Relaxed structures from a DFT study of the midpoint of the slip by 1/6[11-2] on (111) in a random fcc Cu0.917In0.083 alloy

They can include metastable forms and reference structures, such as a clean host or a free molecule. Learned potentials proposed many of the starting structures, and made any amorphous part.

The alloy (Cu66In6), relaxed in r2SCAN with the slip held at 50% of its length:
72
Lattice="7.7637 -4.4824 0 0 8.9647 0 0.647 0.3735 12.7219" pbc="T T T"
Cu 3.933 0.744 1.045
Cu 1.278 0.759 0.999
Cu 2.594 3.006 1.044
In 1.287 5.283 1.034
Cu 7.719 -1.563 1.066
Cu 5.194 -1.55 1.127
Cu 2.651 -1.391 1.065
Cu 5.168 3 1.136
Cu 7.765 3.104 1.145
Cu 3.957 5.24 1.069
Cu 6.467 5.212 1.079
Cu 6.414 0.684 1.162
Cu 3.948 3.802 3.129
Cu 7.679 -3.018 3.184
Cu 3.948 -0.785 3.178
Cu 6.461 -0.779 3.195
In 2.579 1.49 3.187
Cu 5.247 1.498 3.194
Cu 1.176 3.732 3.187
Cu 6.462 3.733 3.206
Cu 5.189 5.976 3.206
Cu 2.642 6.072 3.186
Cu 1.244 8.16 3.177
Cu 7.725 1.504 3.251
Cu 5.216 -0.017 5.227
Cu 6.47 -2.237 5.301
Cu 2.491 -0.128 5.25
Cu 7.691 -0.02 5.303
Cu 6.475 2.245 5.305
Cu 4.001 2.262 5.273
In 2.596 4.488 5.306
Cu 5.255 4.515 5.291
Cu 7.733 4.467 5.284
Cu 1.214 6.739 5.301
Cu 3.94 6.784 5.327
Cu 1.209 2.176 5.383
In 3.778 0.669 7.328
Cu 5.222 -1.544 7.435
Cu 7.747 -1.488 7.426
Cu 1.158 0.716 7.421
Cu 6.51 0.728 7.366
Cu 7.726 2.985 7.377
Cu 5.186 3.067 7.37
Cu 1.251 5.204 7.432
Cu 6.457 5.266 7.376
Cu 2.504 7.346 7.406
Cu 2.54 2.994 7.493
Cu 3.929 5.253 7.479
Cu 7.869 1.48 9.417
Cu 6.497 3.863 9.414
Cu 7.743 -2.955 9.506
Cu 1.313 3.725 9.506
Cu 3.873 3.784 9.529
Cu 2.589 5.942 9.496
Cu 5.187 5.998 9.545
Cu 1.276 8.219 9.47
Cu 3.817 -0.864 9.583
Cu 6.529 -0.785 9.555
Cu 2.46 1.479 9.577
In 5.2 1.501 9.637
Cu 0.735 0.464 11.639
Cu 0.615 4.747 11.6
Cu 3.266 4.886 11.621
Cu 2.098 7.212 11.581
Cu 4.567 -1.882 11.726
Cu 7.115 -1.926 11.71
Cu 3.292 0.43 11.691
In 7.192 2.635 11.695
Cu 1.945 2.654 11.688
Cu 5.808 4.894 11.684
Cu 5.843 0.229 11.824
Cu 4.455 2.697 11.8

The alloy (Cu66In6), relaxed in r2SCAN with the slip held at 50% of its length:
72
Lattice="7.7637 -4.4824 0 0 8.9648 0 -0.647 0.3735 12.7353" pbc="T T T"
Cu 6.974 -1.024 1.126
Cu 2.115 3.408 1.112
Cu 0.66 5.632 1.114
Cu 4.505 -1.12 1.213
Cu 3.355 1.112 1.237
Cu 4.599 3.345 1.2
Cu 3.259 5.594 1.168
Cu 5.75 5.627 1.189
Cu 2.008 7.792 1.176
Cu 5.829 1.139 1.265
Cu 7.124 3.297 1.291
In 0.703 1.248 1.37
Cu 5.806 4.098 3.248
Cu 6.928 -2.572 3.345
Cu 3.248 -0.368 3.31
Cu 5.718 -0.331 3.344
Cu 4.549 1.888 3.339
Cu 7.096 1.906 3.347
In 0.635 4.091 3.275
Cu 3.312 4.098 3.272
Cu 2.001 6.363 3.276
Cu 4.484 6.361 3.287
Cu 0.741 8.487 3.343
Cu 2.065 1.83 3.468
Cu 4.502 4.845 5.322
Cu 3.243 -1.819 5.358
Cu 5.76 -1.776 5.439
Cu 5.8 2.542 5.407
Cu 3.228 2.623 5.443
Cu 1.953 4.828 5.413
In 7.14 4.827 5.426
Cu 0.715 6.991 5.428
Cu 2.02 0.366 5.477
Cu 4.503 0.413 5.452
Cu 7.068 0.389 5.495
Cu 0.661 2.645 5.528
Cu 4.501 3.238 7.411
Cu 5.881 -3.219 7.528
Cu 1.93 -1.074 7.529
Cu 7.176 3.25 7.519
In 3.257 5.601 7.545
Cu 7.109 -1.074 7.56
Cu 4.545 -1.02 7.552
Cu 0.671 1.131 7.618
Cu 3.21 1.114 7.572
Cu 5.807 1.12 7.573
Cu 1.901 3.293 7.583
Cu 0.601 5.567 7.552
In 5.706 4.052 9.529
Cu 7.126 -2.515 9.625
Cu 0.725 -0.416 9.606
Cu 0.621 4.123 9.64
Cu 4.519 -2.514 9.73
Cu 3.232 -0.388 9.661
Cu 5.813 -0.349 9.667
Cu 1.92 1.828 9.681
Cu 4.45 1.763 9.69
Cu 7.137 1.803 9.664
Cu 3.096 4.024 9.728
Cu 1.923 6.355 9.691
Cu 7.115 0.361 11.733
Cu 0.691 2.698 11.699
Cu 1.906 4.886 11.736
Cu 0.699 7.033 11.736
Cu 3.222 -1.845 11.79
Cu 5.777 -1.811 11.757
Cu 2.061 0.369 11.767
Cu 4.547 0.364 11.819
Cu 5.791 2.517 11.838
Cu 3.228 2.613 11.804
In 7.152 4.823 11.777
Cu 4.393 4.891 11.8

The alloy (Cu66In6), relaxed in r2SCAN with the slip held at 50% of its length:
72
Lattice="7.7637 -4.4824 0 0 8.9648 0 0 -0.7471 12.7372" pbc="T T T"
Cu 7.696 -1.423 1.027
Cu 2.699 3.105 1.024
Cu 2.645 -1.582 1.116
Cu 5.158 -1.462 1.111
Cu 6.471 0.742 1.145
Cu 5.208 3.025 1.09
Cu 1.301 5.221 1.141
Cu 3.899 5.265 1.134
Cu 6.39 -3.672 1.186
Cu 4.003 0.783 1.15
Cu 7.756 2.869 1.175
In 1.421 0.767 1.273
Cu 6.415 2.96 3.229
Cu 1.365 7.443 3.248
Cu 7.637 -3.741 3.344
Cu 3.914 -1.508 3.297
Cu 6.394 -1.476 3.279
Cu 5.192 0.725 3.322
Cu 7.734 0.855 3.297
Cu 3.934 2.943 3.25
In 1.277 3.04 3.291
Cu 5.146 5.214 3.308
Cu 2.651 5.292 3.287
Cu 2.687 0.656 3.484
Cu 5.138 3.717 5.322
Cu 6.424 -2.889 5.411
Cu 5.157 -0.715 5.425
Cu 6.433 1.426 5.385
Cu 3.868 1.495 5.424
Cu 2.607 3.717 5.421
Cu 1.364 5.885 5.398
Cu 3.903 6.02 5.369
In 0.021 8.178 5.406
Cu 2.666 -0.778 5.468
Cu 7.708 -0.711 5.479
Cu 1.307 1.529 5.513
Cu 5.136 2.115 7.391
Cu 5.198 -2.141 7.532
Cu 3.857 -0.015 7.544
Cu 0 2.295 7.542
Cu 1.25 4.45 7.543
Cu 6.529 4.637 7.502
Cu 0.059 6.61 7.495
Cu 2.571 6.763 7.526
Cu 1.319 0.006 7.598
Cu 6.453 0.001 7.551
Cu 2.55 2.171 7.575
In 3.903 4.481 7.561
In 6.351 2.932 9.491
Cu 3.877 -1.517 9.633
Cu 6.47 -1.47 9.647
Cu 5.096 0.64 9.646
Cu 0.02 0.851 9.603
Cu 1.272 3.004 9.642
Cu 1.358 7.426 9.603
Cu 2.565 0.702 9.663
Cu 3.738 2.907 9.737
Cu 0.02 5.166 9.653
Cu 2.556 5.238 9.712
Cu 5.18 5.333 9.72
Cu 2.699 -0.781 11.726
Cu 1.345 1.592 11.708
Cu 0.004 3.75 11.739
Cu 6.435 -2.915 11.752
Cu 5.191 -0.769 11.753
Cu 6.432 1.39 11.78
Cu 3.896 1.458 11.759
In 7.75 3.739 11.762
Cu 2.565 3.778 11.76
Cu 5.06 3.753 11.791
Cu 1.318 5.922 11.778
Cu 3.884 5.981 11.763

The alloy (Cu66In6), relaxed in r2SCAN with the slip held at 50% of its length:
72
Lattice="7.7637 -4.4824 0 0 8.9648 0 0.647 0.3735 12.7168" pbc="T T T"
Cu 5.143 -1.468 1.1
Cu 7.68 -1.442 1.08
Cu 6.492 0.735 1.116
Cu 4.02 0.779 1.146
Cu 7.772 2.884 1.146
Cu 5.236 2.996 1.089
Cu 2.73 3.077 1.085
Cu 1.304 5.226 1.08
Cu 3.872 5.259 1.089
Cu 6.354 5.264 1.137
Cu 2.628 7.423 1.097
In 1.416 0.835 1.356
Cu 7.477 -2.955 3.229
Cu 3.829 -0.709 3.217
Cu 6.321 -0.725 3.225
Cu 5.274 1.533 3.222
Cu 7.748 1.459 3.224
Cu 6.524 3.713 3.159
Cu 4.042 3.779 3.184
Cu 2.628 5.984 3.18
Cu 5.069 6.032 3.162
Cu 1.305 8.025 3.224
In 1.295 3.683 3.313
Cu 2.833 1.55 3.459
Cu 5.753 4.827 5.218
Cu 4.574 -1.818 5.307
In 0.675 0.367 5.336
Cu 7.072 2.551 5.327
Cu 3.192 4.804 5.323
Cu 7.093 -1.753 5.411
Cu 5.819 0.414 5.422
Cu 4.464 2.577 5.351
Cu 2.036 7.011 5.401
Cu 3.329 0.332 5.504
Cu 0.617 4.922 5.532
Cu 1.969 2.641 5.616
Cu 5.78 3.241 7.314
Cu 0.708 7.734 7.443
Cu 7.181 -3.212 7.461
Cu 3.23 -1.096 7.53
Cu 5.839 -1.017 7.516
Cu 7.092 1.14 7.547
In 4.55 5.59 7.473
Cu 1.957 1.104 7.608
Cu 4.502 1.116 7.551
Cu 3.207 3.293 7.601
Cu 0.633 3.426 7.57
Cu 1.911 5.572 7.55
In 7.011 4.053 9.445
Cu 2.008 -0.433 9.591
Cu 4.52 -0.392 9.626
Cu 7.104 -0.341 9.64
Cu 5.738 1.775 9.635
Cu 0.656 1.972 9.6
Cu 1.918 4.121 9.647
Cu 0.668 6.282 9.632
Cu 5.821 -2.515 9.675
Cu 3.202 1.828 9.672
Cu 4.4 4.039 9.705
Cu 3.221 6.341 9.676
Cu 4.524 -1.864 11.731
Cu 7.075 -1.793 11.734
In 0.657 0.386 11.749
Cu 3.339 0.353 11.729
Cu 5.828 0.359 11.736
Cu 7.087 2.516 11.744
Cu 4.54 2.59 11.746
Cu 1.984 2.717 11.728
Cu 0.642 4.858 11.727
Cu 3.218 4.875 11.739
Cu 5.718 4.868 11.748
Cu 1.97 7.035 11.729

The alloy (Cu66In6), relaxed in r2SCAN with the slip held at 50% of its length:
72
Lattice="7.7637 -4.4824 0 0 8.9648 0 -0.647 0.3735 12.737" pbc="T T T"
Cu 7.681 -1.45 1.016
Cu 2.726 3.072 1.016
Cu 1.295 5.257 1.047
Cu 5.156 -1.483 1.08
Cu 6.498 0.74 1.106
Cu 4.021 0.764 1.088
Cu 5.224 2.995 1.09
Cu 3.871 5.259 1.106
Cu 6.37 5.265 1.146
Cu 2.63 7.421 1.093
Cu 0.001 7.395 1.172
In 1.41 0.816 1.251
Cu 3.892 -0.735 3.172
Cu 6.377 -0.718 3.18
Cu -0.145 1.506 3.242
Cu 5.211 1.512 3.19
In 1.275 3.716 3.2
Cu 3.963 3.732 3.174
Cu 6.45 3.725 3.176
Cu 2.628 6 3.2
Cu 5.139 5.997 3.188
Cu 2.716 1.458 3.347
Cu -0.039 6.02 3.255
Cu 1.353 8.12 3.273
Cu 3.911 -2.198 5.221
Cu 6.415 -2.121 5.291
Cu 2.683 -0.048 5.349
Cu 5.166 0.037 5.284
Cu 3.9 2.211 5.293
Cu 6.405 2.209 5.337
Cu 2.622 4.409 5.311
Cu 5.106 4.51 5.266
In 0.003 -0.001 5.389
Cu 1.335 2.249 5.443
Cu -0.06 4.519 5.391
Cu 1.345 6.616 5.355
Cu 5.926 -3.296 7.396
Cu 4.501 3.248 7.35
Cu 1.903 -1.054 7.509
Cu 7.119 -1.099 7.503
Cu 4.564 -1.041 7.457
Cu 3.205 1.123 7.487
Cu 5.812 1.099 7.5
Cu 7.149 3.244 7.533
Cu 0.585 5.584 7.547
In 3.251 5.628 7.488
Cu 0.671 1.162 7.63
Cu 1.902 3.328 7.563
In 5.689 4.062 9.482
Cu 7.122 -2.516 9.579
Cu 3.24 -0.397 9.585
Cu 5.824 -0.36 9.602
Cu 1.938 1.833 9.645
Cu 4.462 1.756 9.601
Cu 7.126 1.798 9.645
Cu 0.62 4.117 9.616
Cu 0.715 8.547 9.598
Cu 4.526 -2.515 9.675
Cu 3.093 4.05 9.697
Cu 1.912 6.355 9.673
In 7.109 -4.1 11.74
Cu 3.226 -1.862 11.735
Cu 5.78 -1.799 11.716
Cu 2.053 0.349 11.694
Cu 4.547 0.349 11.712
Cu 7.114 0.373 11.709
Cu 3.262 2.587 11.722
Cu 0.702 2.714 11.682
Cu 1.917 4.889 11.728
Cu 0.67 7.05 11.736
Cu 5.792 2.51 11.767
Cu 4.41 4.873 11.777

The alloy (Cu66In6), relaxed in r2SCAN with the slip held at 50% of its length:
72
Lattice="7.7637 -4.4824 0 0 8.9648 0 0 -0.7471 12.7389" pbc="T T T"
Cu 7.683 -1.44 1.022
Cu 2.727 3.065 0.994
Cu 1.312 5.258 1.022
Cu 6.368 -3.698 1.127
Cu 2.635 -1.536 1.09
Cu 5.16 -1.476 1.101
Cu 6.496 0.738 1.092
Cu 4.009 0.765 1.067
Cu 5.222 2.986 1.059
Cu 3.879 5.255 1.094
Cu 0.002 7.393 1.127
In 1.39 0.813 1.22
Cu 3.962 3.731 3.145
Cu 6.451 3.714 3.128
Cu 5.135 -2.958 3.19
Cu 7.606 -2.962 3.228
Cu 1.354 -0.852 3.237
Cu 3.887 -0.729 3.185
Cu 6.376 -0.719 3.218
Cu 5.199 1.503 3.173
Cu 7.737 1.524 3.202
In 1.289 3.725 3.183
Cu 2.644 6.002 3.188
Cu 2.707 1.462 3.313
Cu 6.456 2.157 5.248
Cu 5.131 4.5 5.202
In 7.762 -4.499 5.333
Cu 3.89 -2.178 5.252
Cu 2.662 0.009 5.333
Cu 5.16 0.037 5.313
Cu 3.881 2.244 5.272
Cu 2.613 4.458 5.324
Cu 1.362 6.607 5.308
Cu 6.408 -2.166 5.351
Cu 7.722 -0.002 5.398
Cu 1.311 2.26 5.397
Cu 5.148 2.942 7.187
Cu 0.084 7.344 7.348
Cu 2.588 -1.394 7.385
Cu 5.191 -1.372 7.43
Cu 6.456 0.743 7.443
Cu 3.879 0.784 7.429
Cu 2.554 2.918 7.419
Cu 6.498 -3.702 7.527
Cu 7.743 -1.514 7.461
Cu 1.317 0.755 7.506
Cu 1.245 5.155 7.478
In 3.884 5.269 7.485
In 6.345 2.918 9.411
Cu 1.356 7.443 9.516
Cu 3.866 -1.535 9.592
Cu 6.456 -1.489 9.605
Cu 5.102 0.602 9.612
Cu 2.582 0.729 9.603
Cu 0.028 0.887 9.6
Cu 1.286 3.019 9.581
Cu 3.763 2.964 9.593
Cu 0 5.154 9.628
Cu 2.542 5.224 9.716
Cu 5.176 5.297 9.762
Cu 6.436 -2.91 11.743
Cu 2.69 -0.763 11.665
Cu 5.189 -0.778 11.718
Cu 6.435 1.385 11.738
Cu 3.902 1.477 11.68
Cu 1.35 1.597 11.671
Cu 0.007 3.736 11.7
In 7.744 3.739 11.691
Cu 2.581 3.756 11.705
Cu 1.315 5.94 11.726
Cu 5.058 3.732 11.76
Cu 3.873 5.986 11.763

The alloy (Cu66In6), relaxed in r2SCAN with the slip held at 50% of its length:
72
Lattice="7.7637 -4.4824 0 0 8.9648 0 0.647 0.3735 12.723" pbc="T T T"
Cu 7.67 -1.455 0.962
Cu 2.728 3.074 0.993
Cu 1.297 5.277 1.007
Cu 5.166 -1.494 1.076
Cu 6.503 0.729 1.117
Cu 4.021 0.752 1.089
Cu 7.77 2.936 1.114
Cu 5.216 2.975 1.097
Cu 3.868 5.263 1.122
Cu 6.382 5.257 1.1
Cu 2.635 7.434 1.079
In 1.391 0.819 1.164
In 1.277 3.728 3.146
Cu 6.447 3.718 3.123
Cu 7.618 -2.966 3.184
Cu 3.896 -0.744 3.175
Cu 6.374 -0.724 3.19
Cu 5.198 1.501 3.204
Cu 7.731 1.546 3.204
Cu 3.952 3.725 3.175
Cu 2.635 6.005 3.185
Cu 5.142 5.989 3.184
Cu 1.366 8.129 3.201
Cu 2.709 1.462 3.309
Cu 5.144 4.47 5.226
Cu 3.892 6.765 5.241
Cu 6.418 -2.159 5.294
Cu 2.671 -0.007 5.316
Cu 5.157 0.025 5.303
Cu 7.71 0.025 5.342
Cu 3.887 2.247 5.325
Cu 6.432 2.178 5.286
Cu 2.595 4.462 5.308
In 7.783 4.457 5.291
Cu 1.345 6.626 5.296
Cu 1.324 2.268 5.371
Cu 5.166 2.885 7.344
Cu 5.201 -1.409 7.405
Cu 7.759 -1.441 7.375
Cu 3.869 0.731 7.418
Cu 6.449 0.749 7.415
Cu 1.335 0.756 7.448
Cu 2.553 2.922 7.446
Cu 7.782 2.895 7.401
Cu 1.235 5.214 7.416
Cu 6.521 5.334 7.406
Cu 2.578 7.509 7.36
In 3.904 5.229 7.461
Cu 7.783 -2.847 9.396
Cu 1.368 8.138 9.397
Cu 3.867 -0.793 9.507
Cu 6.468 -0.702 9.489
Cu 2.561 1.439 9.523
Cu 5.082 1.386 9.533
Cu 7.763 1.441 9.532
In 6.391 3.708 9.538
Cu 1.26 3.757 9.491
Cu 3.73 3.635 9.625
Cu 2.541 5.959 9.577
Cu 5.217 6.091 9.64
Cu 7.03 -1.834 11.631
In 0.612 0.372 11.574
Cu 3.366 0.373 11.649
Cu 2.01 2.724 11.613
Cu 4.499 -1.851 11.738
Cu 5.858 0.347 11.7
Cu 4.566 2.583 11.705
Cu 0.655 4.851 11.662
Cu 3.224 4.901 11.699
Cu 1.965 7.075 11.68
Cu 7.11 2.492 11.8
Cu 5.684 4.867 11.822
